Relaxed structures from a DFT study of interstitial H in amorphous In-Ga-Zn oxide (In:Ga:Zn = 1:3:2)

They can include metastable forms and reference structures, such as a clean host or a free molecule. Learned potentials proposed many of the starting structures, and made any amorphous part.

A periodic cell (Ga36HIn12O96Zn24, charge +1), relaxed in r2SCAN:
169
Lattice="12.8947 0 0 0 12.8947 0 0 0 12.8947" pbc="T T T"
O 11.574 0.169 0.093
O 6.614 10.053 0.147
O 9.314 10.693 0.104
Ga 10.61 4.438 0.245
O 9.64 2.849 0.326
O 11.177 8.388 0.294
O 6.284 6.88 0.468
O 3.259 7.394 0.623
O 6.289 12.706 0.584
Zn 3.434 3.174 0.732
O 6.992 2.904 0.798
Ga 0.708 4.918 0.828
O 12.203 3.723 0.945
In 5.104 8.523 0.964
O 4.099 10.372 1.129
O 0.881 9.696 1.231
Zn 2.271 11.17 1.187
Ga 7.641 11.437 1.306
In 6.708 4.982 1.424
Ga 6.13 1.379 1.47
O 10.267 5.712 1.536
O 0.301 6.588 1.522
Ga 10.031 9.61 1.518
O 8.926 0.035 1.564
O 2.219 4.372 1.678
Ga 11.471 7.096 1.69
Zn 1.809 7.922 1.726
Ga 10.72 12.557 1.68
O 0.851 1.525 1.934
O 4.441 1.987 2.05
Zn 8.833 1.965 2.102
O 11.258 10.865 2.12
O 8.385 9.849 2.353
O 5.104 4.627 2.804
Zn 4.625 11.42 2.807
O 2.869 12.22 2.795
Zn 2.443 1.18 2.934
In 12.162 2.564 2.875
O 10.924 8.361 2.891
O 4.952 7.833 2.991
O 6.501 11.481 3.029
O 7.1 1.54 3.066
O 7.907 5.338 3.091
O 11.227 0.608 3.178
Ga 9.695 5 3.189
In 12.68 9.801 3.249
O 10.004 3.154 3.328
Ga 1.913 4.365 3.473
Ga 4.66 2.998 3.632
Ga 4.521 6.172 3.626
O 1.434 8.535 3.565
O 0.112 4.338 3.738
O 2.72 5.933 3.995
Ga 7.67 10.333 3.998
O 2.806 2.868 4.073
O 0.643 11.534 4.107
O 10.816 5.925 4.314
Ga 12.412 0.039 4.488
Ga 7.308 0.392 4.465
Zn 4.543 8.894 4.514
O 8.568 11.927 4.512
O 0.079 1.729 4.74
O 4.017 10.723 4.659
Ga 2.369 11.568 4.848
Zn 7.236 5.671 4.879
Ga 1.825 7.35 4.884
In 10.439 7.867 5.025
O 5.382 2.454 5.18
O 8.949 9.436 5.233
O 11.627 9.653 5.18
Ga 12.267 5.059 5.316
O 5.378 6.019 5.27
Zn 9.46 2.885 5.389
O 6.395 9.475 5.402
O 2.66 0.378 5.531
In 10.038 11.154 5.703
O 8.103 1.516 5.805
O 0.462 6.59 5.795
O 8.364 6.977 5.767
O 3.364 7.944 5.765
O 6.081 12.626 5.802
O 8.201 4.336 5.938
O 11.755 12.235 6.114
In 1.465 2.17 6.166
O 10.859 4.025 6.211
Zn 5.247 10.912 6.216
Zn 6.8 3.124 6.284
In 4.403 1.031 6.434
Ga 7.707 8.539 6.361
Zn 12.825 10.331 6.51
O 1.791 10.58 6.47
O 0.484 4.068 6.614
Ga 4.362 6.695 6.683
Zn 9.482 5.578 6.865
O 10.833 7.075 6.951
O 3.181 2.544 7.214
In 7.403 0.227 7.484
O 3.225 5.482 7.46
Zn 1.268 5.635 7.488
O 9.233 11.838 7.543
Ga 11.817 3.189 7.615
Zn 11.319 0.233 7.775
O 0.134 1.727 7.822
O 5.886 3.906 7.928
O 4.313 10.877 7.894
O 10.423 1.901 8.023
O 5.55 7.112 8.023
Ga 2.647 10.084 8.015
Ga 3.914 3.932 8.083
O 8.299 8.892 8.095
O 5.447 1.003 8.208
O 12.38 9.475 8.243
Ga 11.921 7.633 8.302
Zn 6.717 5.592 8.582
O 7.791 1.821 8.745
H 1.306 3.096 8.713
O 2.963 8.403 8.653
O 8.644 5.917 8.758
Ga 8.496 10.65 8.759
O 6.864 11.462 8.775
O 0.45 6.635 8.897
O 11.635 4.311 9.061
Ga 6.096 2.393 9.226
O 1.704 3.682 9.382
Ga 8.938 7.681 9.379
O 11.964 12.275 9.403
Ga 9.409 1.906 9.536
Ga 4.549 7.788 9.514
Ga 5.294 10.798 9.483
Zn 0.243 0.974 9.648
Ga 12.789 10.635 9.633
O 1.755 10.745 9.592
O 10.722 7.513 9.74
O 4.304 3.325 9.823
O 2.11 0.639 9.884
Zn 10.039 4.993 9.891
Zn 1.715 7.62 10.007
O 5.534 9.138 10.208
O 9.21 10.368 10.358
Zn 2.777 2.313 10.506
O 6.107 5.803 10.477
O 9.292 3.373 10.648
In 0.096 4.277 10.63
O 3.428 6.732 10.591
Ga 2.57 12.019 10.762
O 9.689 0.673 10.866
O 4.389 11.683 10.862
O 6.509 2.924 11.004
Ga 5.25 4.297 11.103
O 8.225 7.819 11.077
O 12.599 2.175 11.216
Zn 11.597 7.256 11.433
O 12.144 10.504 11.364
In 10.443 11.728 11.433
O 0.493 8.037 11.467
O 11.242 5.315 11.628
Ga 7.193 6.528 11.8
Zn 8.038 9.64 11.794
Zn 10.825 1.762 12.036
O 1.411 5.202 12.032
Ga 8.045 3.252 12.078
Ga 3.108 6.067 12.265
O 2.531 2.135 12.362
O 1.774 12.076 12.434
O 4.355 4.666 12.629
O 8.052 5.068 12.575
Ga 12.822 9.355 12.604
Zn 5.16 11.356 12.599
In 0.803 1.052 12.816

A periodic cell (Ga36HIn12O96Zn24, charge +1), relaxed in HSE06:
169
Lattice="12.8947 0 0 0 12.8947 0 0 0 12.8947" pbc="T T T"
O 11.578 0.153 0.107
O 9.316 10.681 0.115
O 6.612 10.037 0.163
O 9.647 2.857 0.321
Ga 10.62 4.436 0.256
O 11.172 8.395 0.298
O 6.278 6.871 0.475
O 3.258 7.394 0.611
O 6.303 12.704 0.587
Zn 3.433 3.175 0.726
O 7.01 2.906 0.804
Ga 0.708 4.921 0.831
O 12.206 3.729 0.958
In 5.097 8.513 0.97
O 4.099 10.362 1.126
O 0.867 9.698 1.22
Zn 2.273 11.163 1.185
Ga 7.638 11.429 1.32
In 6.736 4.987 1.433
Ga 6.147 1.378 1.468
O 10.277 5.712 1.539
O 0.291 6.586 1.513
Ga 10.036 9.614 1.533
O 8.937 0.024 1.57
O 2.21 4.366 1.678
Ga 11.469 7.104 1.682
Zn 1.793 7.926 1.702
Ga 10.726 12.55 1.69
O 0.848 1.526 1.928
O 4.468 1.996 2.033
Zn 8.843 1.96 2.1
O 11.261 10.863 2.136
O 8.394 9.849 2.363
O 5.127 4.636 2.797
Zn 4.617 11.4 2.809
O 2.865 12.22 2.802
In 12.177 2.56 2.878
O 10.931 8.359 2.892
Zn 2.424 1.175 2.953
O 4.945 7.833 2.989
O 6.497 11.458 3.019
O 7.115 1.525 3.065
O 7.928 5.346 3.085
O 11.242 0.615 3.175
Ga 9.712 5.003 3.191
O 10.017 3.16 3.331
In 12.681 9.8 3.254
Ga 1.918 4.355 3.47
Ga 4.67 3.003 3.608
Ga 4.524 6.171 3.618
O 1.413 8.52 3.554
O 0.12 4.318 3.75
O 2.826 2.868 4.05
O 2.727 5.923 3.979
Ga 7.671 10.34 3.999
O 0.645 11.524 4.117
O 10.818 5.929 4.325
Ga 12.417 0.032 4.481
Ga 7.319 0.407 4.482
Zn 4.559 8.885 4.531
O 8.561 11.93 4.52
O 0.125 1.706 4.724
O 4.011 10.712 4.662
Zn 7.247 5.691 4.868
Ga 1.827 7.336 4.861
Ga 2.373 11.572 4.856
In 10.445 7.877 5.02
O 5.39 2.466 5.159
O 8.957 9.443 5.23
O 11.619 9.663 5.173
Ga 12.271 5.053 5.317
O 5.382 6.027 5.259
Zn 9.456 2.904 5.391
O 6.407 9.483 5.409
O 2.669 0.379 5.542
O 3.362 7.919 5.75
In 10.025 11.159 5.71
O 8.101 1.523 5.823
O 0.476 6.567 5.774
O 8.367 6.994 5.763
O 6.079 12.638 5.796
O 8.197 4.347 5.927
O 11.73 12.247 6.094
In 1.453 2.158 6.19
O 10.861 4.037 6.226
Zn 5.244 10.923 6.212
Zn 6.801 3.129 6.282
In 4.409 1.058 6.406
Ga 7.724 8.555 6.361
Zn 12.819 10.338 6.504
O 1.785 10.594 6.475
O 0.478 4.056 6.623
Ga 4.357 6.678 6.675
Zn 9.481 5.598 6.855
O 10.832 7.105 6.941
O 3.181 2.554 7.192
In 7.388 0.218 7.486
O 3.23 5.463 7.454
Zn 1.268 5.64 7.478
O 9.195 11.818 7.529
Ga 11.817 3.205 7.632
Zn 11.359 0.264 7.759
O 0.126 1.729 7.825
O 5.9 3.901 7.936
O 4.306 10.881 7.893
O 10.429 1.912 8.044
O 5.524 7.097 8.027
Ga 2.639 10.104 8.018
Ga 3.932 3.921 8.074
O 8.29 8.89 8.103
O 5.449 1.03 8.173
O 12.37 9.498 8.242
Ga 11.91 7.661 8.296
Zn 6.713 5.601 8.595
O 2.952 8.422 8.643
H 1.303 3.107 8.726
O 7.788 1.762 8.785
O 8.651 5.916 8.761
Ga 8.474 10.65 8.764
O 6.847 11.464 8.773
O 0.446 6.674 8.857
O 11.652 4.309 9.087
Ga 6.105 2.386 9.227
O 1.69 3.67 9.412
Ga 8.935 7.677 9.382
O 11.985 12.288 9.378
Ga 9.409 1.881 9.549
Ga 4.525 7.802 9.498
Ga 5.281 10.801 9.48
Ga 12.783 10.651 9.63
O 1.749 10.752 9.598
Zn 0.258 0.97 9.657
O 10.717 7.54 9.736
O 4.31 3.317 9.811
O 2.121 0.633 9.889
Zn 10.037 4.969 9.896
Zn 1.701 7.626 9.994
O 5.516 9.14 10.19
O 9.181 10.392 10.366
Zn 2.785 2.306 10.51
O 6.108 5.789 10.487
O 9.277 3.355 10.645
O 3.415 6.753 10.586
In 0.091 4.237 10.664
Ga 2.573 12.017 10.768
O 9.715 0.655 10.874
O 4.386 11.677 10.867
O 6.504 2.921 11.007
Ga 5.246 4.288 11.097
O 8.209 7.81 11.073
O 12.604 2.159 11.239
Zn 11.601 7.245 11.419
O 12.131 10.517 11.357
O 0.479 8.053 11.46
In 10.423 11.712 11.456
O 11.242 5.305 11.636
Ga 7.18 6.526 11.805
Zn 8.037 9.629 11.806
O 1.394 5.207 12.033
Zn 10.825 1.738 12.059
Ga 8.042 3.258 12.079
Ga 3.098 6.072 12.249
O 2.523 2.131 12.364
O 1.777 12.084 12.436
O 4.325 4.664 12.597
O 8.042 5.07 12.577
Ga 12.803 9.363 12.596
Zn 5.172 11.351 12.604
In 0.812 1.045 12.824

A periodic cell (Ga36HIn12O96Zn24, net moment 1 μB), relaxed in r2SCAN:
169
Lattice="12.8947 0 0 0 12.8947 0 0 0 12.8947" pbc="T T T"
O 11.632 0.203 0.151
O 6.633 10.096 0.192
O 9.339 10.717 0.165
O 9.646 2.906 0.333
Ga 10.581 4.509 0.281
O 11.19 8.435 0.329
O 6.265 6.944 0.454
O 3.268 7.431 0.638
O 6.306 12.737 0.622
Zn 3.481 3.221 0.74
O 7.031 2.947 0.844
Ga 0.703 4.96 0.848
O 12.193 3.775 0.933
In 5.106 8.572 0.992
O 4.117 10.423 1.145
O 0.899 9.759 1.22
Zn 2.305 11.23 1.186
In 6.684 5.052 1.403
Ga 7.657 11.458 1.35
Ga 6.155 1.417 1.5
O 8.943 0.052 1.595
O 10.259 5.758 1.603
O 0.316 6.623 1.563
Ga 10.061 9.632 1.559
O 2.212 4.385 1.676
Ga 11.483 7.124 1.698
Zn 1.811 7.973 1.72
Ga 10.734 12.59 1.701
O 0.864 1.584 1.925
O 4.484 2.041 2.05
Zn 8.839 2.01 2.088
O 11.266 10.906 2.162
O 8.415 9.824 2.398
O 5.052 4.701 2.732
In 12.143 2.6 2.833
Zn 4.649 11.456 2.831
O 2.886 12.266 2.812
O 11.039 8.397 2.929
O 4.941 7.88 3.029
Zn 2.357 1.205 3.07
O 7.153 1.513 3.086
O 7.843 5.532 3.071
O 6.535 11.468 3.054
O 11.235 0.655 3.187
In 12.748 9.9 3.231
O 10.012 3.214 3.263
Ga 9.589 5.034 3.257
Ga 1.879 4.384 3.468
Ga 4.654 3.079 3.602
Ga 4.452 6.212 3.602
O 1.479 8.624 3.559
O 0.07 4.371 3.725
O 2.64 5.989 3.946
Ga 7.673 10.267 4.038
O 2.821 2.931 4.064
O 0.662 11.618 4.145
O 10.715 5.941 4.402
Ga 12.385 0.096 4.524
Ga 7.326 0.353 4.476
Zn 4.538 8.908 4.591
O 8.555 11.842 4.604
O 0.205 1.747 4.651
O 4.042 10.746 4.671
Zn 7.132 5.692 4.874
Ga 1.789 7.401 4.861
Ga 2.412 11.631 4.856
In 10.725 7.921 5.041
O 5.449 2.567 5.118
O 11.7 9.761 5.185
Ga 12.211 5.051 5.302
O 5.239 5.916 5.253
O 9.003 9.245 5.263
H 10.597 1.597 5.441
Zn 9.551 2.806 5.429
O 6.44 9.505 5.439
O 2.697 0.458 5.497
O 8.357 4.303 5.568
O 0.305 6.709 5.673
O 3.326 7.925 5.782
In 10.032 11.074 5.776
O 6.049 12.675 5.776
O 8.073 1.506 5.856
O 11.716 12.282 6.13
In 1.413 2.206 6.222
Zn 6.891 3.214 6.225
Zn 5.263 10.967 6.244
O 10.828 4.11 6.322
O 7.862 6.764 6.296
In 4.423 1.22 6.374
Ga 7.711 8.522 6.451
Zn 12.858 10.541 6.521
O 1.831 10.647 6.472
O 0.447 4.149 6.608
Ga 4.284 6.611 6.695
Zn 9.429 5.609 6.84
O 10.724 7.22 7.001
O 3.155 2.704 7.11
Zn 1.076 5.819 7.416
In 7.344 0.243 7.51
O 3.018 5.575 7.508
O 9.262 11.864 7.574
O 0.011 1.698 7.733
Ga 11.806 3.24 7.694
Zn 11.23 0.303 7.796
O 4.309 10.882 7.908
O 6.489 3.908 7.961
O 5.453 7.098 8.016
Ga 2.644 10.117 8.029
O 5.452 1.148 8.121
O 10.356 1.996 8.125
O 8.335 8.95 8.16
O 12.324 9.663 8.209
Ga 11.844 7.84 8.317
Ga 3.143 3.985 8.377
Zn 6.805 5.714 8.482
O 2.952 8.458 8.704
O 6.816 11.4 8.675
O 8.763 5.968 8.848
O 0.383 6.837 8.839
Ga 8.496 10.706 8.799
O 7.723 1.444 9.12
O 11.692 4.383 9.117
Ga 6.174 2.516 9.162
Ga 8.977 7.729 9.428
O 11.99 12.411 9.424
O 1.732 3.655 9.496
Ga 4.54 7.757 9.53
Ga 5.29 10.756 9.488
Zn 0.332 1.113 9.586
Ga 9.372 1.87 9.644
O 1.746 10.804 9.59
Ga 12.779 10.769 9.63
O 4.367 3.432 9.69
O 10.754 7.805 9.812
O 2.178 0.686 9.866
Zn 10.053 4.969 9.935
Zn 1.694 7.678 10.012
O 5.524 9.111 10.236
O 6.099 5.948 10.433
O 9.149 10.521 10.431
Zn 2.85 2.349 10.551
O 3.38 6.721 10.582
O 9.255 3.391 10.667
In 0.162 4.272 10.66
Ga 2.602 12.06 10.747
O 4.411 11.677 10.866
O 9.766 0.726 11.011
O 6.481 3.041 11.009
Ga 5.24 4.419 11.009
O 8.261 7.88 11.127
O 12.66 2.202 11.251
Zn 11.626 7.273 11.43
O 12.151 10.551 11.363
O 0.516 8.057 11.516
In 10.463 11.778 11.507
O 11.225 5.365 11.652
Ga 7.182 6.596 11.786
Zn 8.059 9.685 11.843
Zn 10.902 1.83 12.114
Ga 8.013 3.308 12.084
O 1.396 5.269 12.069
Ga 3.1 6.103 12.278
O 2.635 2.106 12.393
O 1.801 12.1 12.42
O 4.357 4.712 12.578
O 8.035 5.132 12.577
Ga 12.825 9.401 12.602
Zn 5.19 11.405 12.609
In 0.864 1.078 12.822

A periodic cell (Ga36HIn12O96Zn24, net moment 1 μB), relaxed in HSE06:
169
Lattice="12.8947 0 0 0 12.8947 0 0 0 12.8947" pbc="T T T"
O 9.337 10.682 0.148
O 11.616 0.181 0.155
O 6.626 10.062 0.191
O 9.667 2.898 0.262
Ga 10.606 4.499 0.255
O 11.2 8.454 0.312
O 6.291 6.903 0.511
O 3.277 7.43 0.643
O 6.286 12.72 0.614
Zn 3.448 3.225 0.735
O 7.057 2.88 0.844
Ga 0.707 4.981 0.87
O 12.202 3.783 0.963
In 5.118 8.537 1.02
O 4.099 10.37 1.143
O 0.859 9.752 1.234
Zn 2.287 11.184 1.196
In 6.712 4.999 1.435
Ga 7.618 11.424 1.351
O 8.933 0.021 1.534
Ga 6.111 1.372 1.517
O 10.283 5.779 1.553
O 0.314 6.636 1.574
Ga 10.052 9.656 1.579
O 2.191 4.358 1.702
Ga 11.493 7.168 1.677
Zn 1.808 7.995 1.709
Ga 10.728 12.604 1.72
O 0.916 1.508 1.9
Zn 8.73 1.952 1.877
O 4.451 2.013 2.073
O 11.253 10.925 2.199
O 8.414 9.87 2.409
In 12.29 2.578 2.803
O 5.096 4.657 2.779
Zn 4.607 11.38 2.845
O 2.87 12.225 2.825
Zn 2.499 1.199 2.93
O 10.954 8.396 2.915
O 4.978 7.847 3.045
O 6.481 11.42 3.008
O 7.138 1.522 3.089
O 10.015 3.263 3.111
O 7.88 5.4 3.108
O 11.224 0.725 3.178
Ga 9.66 5.157 3.205
In 12.704 9.865 3.278
Ga 1.918 4.391 3.497
Ga 4.656 3.05 3.632
Ga 4.531 6.185 3.645
O 1.467 8.612 3.563
O 0.107 4.362 3.737
H 9.795 2.899 3.976
O 2.72 5.965 3.97
Ga 7.659 10.372 4.034
O 2.821 2.9 4.069
O 0.635 11.6 4.15
O 10.783 5.97 4.375
Ga 12.393 0.105 4.488
Ga 7.304 0.487 4.572
Zn 4.58 8.887 4.602
O 8.523 11.982 4.557
O 0.134 1.775 4.694
O 3.996 10.709 4.686
Ga 1.848 7.396 4.846
Zn 7.244 5.693 4.925
Ga 2.379 11.614 4.868
In 10.475 7.957 5.039
O 5.433 2.472 5.132
O 11.619 9.747 5.177
Ga 12.262 5.091 5.304
O 5.351 5.909 5.294
O 8.952 9.478 5.267
O 6.404 9.513 5.448
O 2.676 0.413 5.569
O 0.426 6.662 5.695
In 9.998 11.215 5.745
O 8.331 7.018 5.798
O 3.389 7.872 5.784
O 6.02 12.668 5.802
O 8.294 4.339 5.909
O 8.021 1.515 6.007
O 11.691 12.339 6.093
In 1.449 2.185 6.18
Zn 5.218 10.955 6.238
Zn 6.738 3.257 6.274
O 10.909 4.115 6.333
In 4.397 1.156 6.439
Ga 7.72 8.589 6.405
Zn 9.397 2.801 6.455
Zn 12.807 10.47 6.5
O 1.787 10.61 6.476
O 0.533 4.159 6.611
Ga 4.343 6.576 6.718
Zn 9.494 5.695 6.868
O 10.823 7.217 6.963
O 3.165 2.684 7.114
Zn 1.179 5.869 7.405
In 7.274 0.18 7.567
O 3.099 5.542 7.558
O 9.204 11.866 7.574
O 0.035 1.731 7.736
Ga 11.991 3.348 7.68
Zn 11.342 0.357 7.774
O 4.295 10.874 7.921
O 10.329 2.041 8.034
O 6.327 3.871 8.033
O 5.528 7.062 8.029
Ga 2.631 10.104 8.022
O 8.315 8.915 8.138
O 5.397 1.07 8.202
O 12.317 9.652 8.229
Ga 11.872 7.829 8.319
Ga 3.155 3.938 8.405
Zn 6.776 5.608 8.637
O 2.967 8.44 8.678
O 6.817 11.369 8.742
O 8.732 5.975 8.8
O 0.409 6.828 8.841
Ga 8.501 10.676 8.787
O 7.722 1.478 9.078
Ga 6.118 2.453 9.213
O 11.72 4.348 9.162
Ga 8.958 7.722 9.432
O 12.056 12.431 9.37
O 1.729 3.611 9.509
Ga 4.54 7.75 9.507
Ga 5.272 10.73 9.5
Zn 0.384 1.117 9.588
Ga 9.37 1.867 9.612
O 1.748 10.765 9.595
Ga 12.782 10.777 9.62
O 4.338 3.382 9.758
O 10.74 7.714 9.786
O 2.206 0.642 9.877
Zn 10.077 4.989 9.922
Zn 1.707 7.683 10.015
O 5.52 9.084 10.225
O 9.162 10.475 10.413
O 6.104 5.879 10.511
Zn 2.851 2.298 10.583
O 9.22 3.405 10.597
O 3.395 6.727 10.586
In 0.195 4.256 10.693
Ga 2.604 12.011 10.752
O 9.841 0.707 10.922
O 4.404 11.636 10.88
O 6.464 2.983 11.045
Ga 5.226 4.361 11.062
O 8.244 7.841 11.127
O 12.7 2.187 11.269
O 12.141 10.575 11.348
Zn 11.636 7.283 11.426
O 0.516 8.087 11.505
In 10.427 11.745 11.529
O 11.248 5.358 11.645
Ga 7.186 6.57 11.838
Zn 8.056 9.656 11.84
Ga 8.021 3.301 12.048
Zn 10.935 1.79 12.087
O 1.408 5.269 12.091
Ga 3.11 6.115 12.279
O 2.65 2.047 12.423
O 1.796 12.054 12.418
O 4.337 4.703 12.605
O 8.042 5.095 12.604
Ga 12.817 9.426 12.591
Zn 5.172 11.363 12.626
In 0.875 1.019 12.802

A periodic cell (Ga36HIn12O96Zn24, charge -1), relaxed in r2SCAN:
169
Lattice="12.8947 0 0 0 12.8947 0 0 0 12.8947" pbc="T T T"
O 11.634 0.191 0.126
O 6.62 10.092 0.19
O 9.336 10.699 0.156
O 9.65 2.908 0.281
Ga 10.564 4.522 0.339
O 11.182 8.409 0.346
O 6.221 6.956 0.425
O 3.245 7.442 0.642
O 6.327 12.736 0.615
Zn 3.469 3.201 0.75
O 7.064 2.952 0.848
O 12.201 3.79 0.91
Ga 0.702 4.975 0.869
In 5.085 8.591 0.991
O 4.099 10.447 1.144
O 0.894 9.768 1.221
Zn 2.286 11.249 1.2
In 6.688 5.074 1.4
Ga 7.652 11.443 1.361
Ga 6.187 1.418 1.494
O 8.954 0.032 1.584
O 0.287 6.625 1.591
Ga 10.063 9.616 1.552
O 2.221 4.402 1.685
O 10.206 5.734 1.665
Ga 11.432 7.079 1.747
Zn 1.779 7.975 1.723
Ga 10.75 12.582 1.683
O 0.871 1.651 1.849
O 4.53 2.058 2.011
Zn 8.861 1.989 2.072
O 11.275 10.894 2.126
O 8.424 9.819 2.4
O 5.048 4.709 2.72
In 12.134 2.6 2.794
O 2.833 12.276 2.847
O 11.04 8.41 2.935
Zn 4.61 11.476 2.851
O 4.91 7.887 3.019
O 6.499 11.395 3.026
O 7.177 1.474 3.087
O 10.047 3.192 3.136
O 7.804 5.65 3.051
O 11.272 0.647 3.151
Zn 2.142 1.168 3.22
In 12.74 9.928 3.244
Ga 9.468 4.94 3.429
Ga 1.881 4.366 3.481
Ga 4.661 3.064 3.571
Ga 4.437 6.211 3.587
O 1.456 8.628 3.564
O 0.072 4.326 3.759
O 2.626 5.987 3.955
Ga 7.647 10.24 4.035
O 2.851 2.932 4.062
O 0.613 11.632 4.212
O 10.731 5.945 4.374
Ga 7.346 0.374 4.524
O 0.469 1.626 4.503
Ga 12.306 0.149 4.594
Zn 4.522 8.903 4.588
O 8.529 11.815 4.606
O 4.016 10.736 4.675
Zn 7.108 5.671 4.872
Ga 1.77 7.401 4.861
Ga 2.385 11.628 4.885
In 10.724 7.918 5.026
O 5.489 2.604 5.091
O 8.47 4.245 5.239
O 5.229 5.953 5.245
O 11.67 9.766 5.188
Ga 12.188 5.058 5.312
O 8.97 9.206 5.262
H 10.972 1.701 5.459
Zn 9.721 2.671 5.455
O 6.419 9.462 5.453
O 2.726 0.423 5.579
O 0.288 6.708 5.679
O 3.3 7.937 5.785
In 10.004 11.051 5.789
O 6.027 12.662 5.769
O 8.078 1.472 5.909
Zn 7.041 3.2 6.12
In 1.411 2.187 6.234
Zn 5.24 10.962 6.24
O 11.701 12.251 6.178
In 4.455 1.268 6.348
O 7.852 6.684 6.351
O 10.816 4.286 6.452
Ga 7.697 8.467 6.455
O 1.821 10.611 6.483
Zn 12.844 10.554 6.516
O 0.446 4.121 6.593
Ga 4.263 6.626 6.687
Zn 9.492 5.669 6.898
O 10.695 7.334 7.021
O 3.159 2.729 7.089
Zn 1.045 5.807 7.412
In 7.318 0.236 7.524
O 2.992 5.593 7.496
O 9.236 11.843 7.576
O 0.003 1.711 7.732
Ga 11.795 3.27 7.71
Zn 11.216 0.333 7.791
O 6.633 3.899 7.876
O 4.307 10.849 7.914
O 5.446 7.09 8.002
Ga 2.636 10.094 8.037
O 5.449 1.181 8.115
O 10.354 2.021 8.14
O 8.297 8.93 8.168
O 12.334 9.689 8.221
Ga 11.847 7.879 8.334
Ga 3.131 4.003 8.357
Zn 6.834 5.72 8.426
O 2.955 8.444 8.727
O 6.797 11.395 8.694
O 0.38 6.856 8.824
Ga 8.472 10.691 8.798
O 8.787 5.981 8.877
Ga 6.215 2.556 9.118
O 7.712 1.412 9.152
O 11.725 4.381 9.166
Ga 8.99 7.742 9.446
O 11.993 12.426 9.424
O 1.75 3.662 9.506
Ga 4.548 7.724 9.54
Ga 5.28 10.728 9.496
Zn 0.342 1.114 9.576
Ga 9.36 1.875 9.646
O 4.404 3.474 9.627
O 1.75 10.802 9.599
Ga 12.782 10.787 9.642
O 10.764 7.832 9.835
O 2.191 0.684 9.851
Zn 10.077 4.976 9.966
Zn 1.687 7.667 10.025
O 5.52 9.087 10.249
O 6.086 5.97 10.394
O 9.142 10.514 10.425
Zn 2.899 2.346 10.508
O 9.216 3.41 10.63
O 3.374 6.703 10.589
In 0.182 4.256 10.701
Ga 2.612 12.06 10.742
O 4.415 11.665 10.869
O 9.774 0.73 11.005
O 6.479 3.064 10.985
Ga 5.237 4.436 10.992
O 8.26 7.886 11.137
O 12.673 2.191 11.24
O 12.145 10.548 11.369
Zn 11.611 7.262 11.461
O 0.507 8.052 11.525
In 10.454 11.777 11.507
O 11.205 5.367 11.684
Ga 7.153 6.612 11.767
Zn 8.051 9.687 11.848
Zn 10.914 1.83 12.109
Ga 8.013 3.322 12.072
O 1.395 5.283 12.087
O 2.664 2.118 12.347
Ga 3.104 6.1 12.294
O 1.814 12.106 12.414
O 4.354 4.706 12.565
O 7.996 5.147 12.559
Ga 12.805 9.39 12.615
Zn 5.188 11.42 12.621
In 0.891 1.088 12.787
